Relaxed crystal structures

SbP3O9 (Cc), relaxed in HSE06:
{"group": "Cc", "cell": {"a": 14.061, "b": 6.689, "c": 10.316, "beta": 125.38}, "sites": [["Sb", "4a", 0, 0.2723, 0], ["P", "4a", 0.1664, 0.1421, 0.8774], ["P", "4a", 0.244, 0.4218, 0.738], ["P", "4a", 0.3415, 0.0645, 0.6745], ["O", "4a", 0.0609, 0.2441, 0.8511], ["O", "4a", 0.1509, 0.0303, 0.2798], ["O", "4a", 0.1217, 0.5079, 0.1165], ["O", "4a", 0.2467, 0.3118, 0.8758], ["O", "4a", 0.263, 0.2503, 0.6482], ["O", "4a", 0.2464, 0.0972, 0.0649], ["O", "4a", 0.3406, 0.5667, 0.8094], ["O", "4a", 0.3999, 0.0051, 0.3438], ["O", "4a", 0.4171, 0.1112, 0.6224]]}

BPO4 (I-4), relaxed in HSE06:
{"group": "I-4", "cell": {"a": 4.393, "c": 6.658}, "sites": [["B", "2a", 0, 0, 0], ["P", "2c", 0, 0.5, 0.25], ["O", "8g", 0.131, 0.2416, 0.1231]]}

NbO(PO4) (P4/nmm), relaxed in HSE06:
{"group": "P4/nmm", "origin": 2, "cell": {"a": 6.42, "c": 4.161}, "sites": [["Nb", "2c", 0.25, 0.25, 0.2807], ["P", "2a", 0.75, 0.25, 0], ["O", "2c", 0.25, 0.25, 0.697], ["O", "8i", 0.25, 0.5551, 0.2097]]}

BiPO4 (P3121), relaxed in HSE06:
{"group": "P3_121", "cell": {"a": 7.027, "c": 6.478}, "sites": [["Bi", "3a", 0.4898, 0, "1/3"], ["P", "3b", 0.4396, 0, "5/6"], ["O", "6c", 0.1214, 0.6226, 0.3271], ["O", "6c", 0.1585, 0.3943, 0.0403]]}

SbO(PO4) (C2/c), relaxed in HSE06:
{"group": "C2/c", "cell": {"a": 6.831, "b": 8.082, "c": 7.073, "beta": 116.19}, "sites": [["Sb", "4a", 0, 0, 0], ["P", "4e", 0, 0.3332, 0.25], ["O", "4e", 0, 0.9127, 0.25], ["O", "8f", 0.0842, 0.2242, 0.1236], ["O", "8f", 0.185, 0.4437, 0.3992]]}

SiP2O7 (P63/m), relaxed in HSE06:
{"group": "P6_3/m", "cell": {"a": 4.743, "c": 12.016}, "sites": [["Si", "2b", 0, 0, 0], ["P", "4f", "1/3", "2/3", 0.12], ["O", "2c", "1/3", "2/3", 0.25], ["O", "12i", 0.0705, 0.3301, 0.0859]]}

ZnP2O6 (C2/c), relaxed in HSE06:
{"group": "C2/c", "cell": {"a": 9.849, "b": 8.99, "c": 4.979, "beta": 108.79}, "sites": [["Zn", "4e", 0, 0.1222, 0.25], ["P", "8f", 0.2137, 0.4113, 0.2446], ["O", "8f", 0.1261, 0.0728, 0.653], ["O", "8f", 0.1501, 0.495, 0.4606], ["O", "8f", 0.1492, 0.2612, 0.194]]}

MgP2O6 (C2/c), relaxed in HSE06:
{"group": "C2/c", "cell": {"a": 9.713, "b": 8.881, "c": 4.994, "beta": 107.83}, "sites": [["Mg", "4e", 0, 0.112, 0.25], ["P", "8f", 0.2128, 0.4109, 0.2433], ["O", "8f", 0.1259, 0.0708, 0.6572], ["O", "8f", 0.1482, 0.4985, 0.4577], ["O", "8f", 0.1485, 0.2588, 0.2021]]}

GaPO4 (C2221), relaxed in HSE06:
{"group": "C222_1", "cell": {"a": 7.109, "b": 7.132, "c": 7.036}, "sites": [["Ga", "4a", 0.1933, 0, 0], ["P", "4b", 0, 0.3093, 0.25], ["O", "8c", 0.0383, 0.1902, 0.0735], ["O", "8c", 0.1707, 0.4333, 0.292]]}

K4P2O7 (P63/mmc), relaxed in HSE06:
{"group": "P6_3/mmc", "cell": {"a": 5.958, "c": 14.916}, "sites": [["K", "2a", 0, 0, 0], ["K", "2b", 0, 0, 0.25], ["K", "4f", "1/3", "2/3", 0.5809], ["P", "4f", "1/3", "2/3", 0.1426], ["O", "2c", "1/3", "2/3", 0.25], ["O", "12k", 0.1921, 0.3842, 0.1142]]}
